Relaxed structures from a DFT study of a free-standing (100) film of 4 cation layers cut from rock salt (Fm-3m) MgO; bare

They can include metastable forms, forms that only their symmetry keeps from distorting, and reference structures, such as a clean host or a free molecule. Many lattices were held, and may come from another functional. Learned potentials proposed many of the starting structures, and made any amorphous part.

A film (4 Mg and 4 O atoms), relaxed in r2SCAN+rVV10:
8
Lattice="2.9606 0 0 0 2.9606 0 0 0 20.3" pbc="T T F"
O 2.945 0.011 6.985
Mg 1.465 1.491 7.029
Mg 2.945 0.011 9.098
O 1.464 1.491 9.107
O 2.944 0.01 11.193
Mg 1.464 1.491 11.202
Mg 2.944 0.01 13.271
O 1.463 1.49 13.315
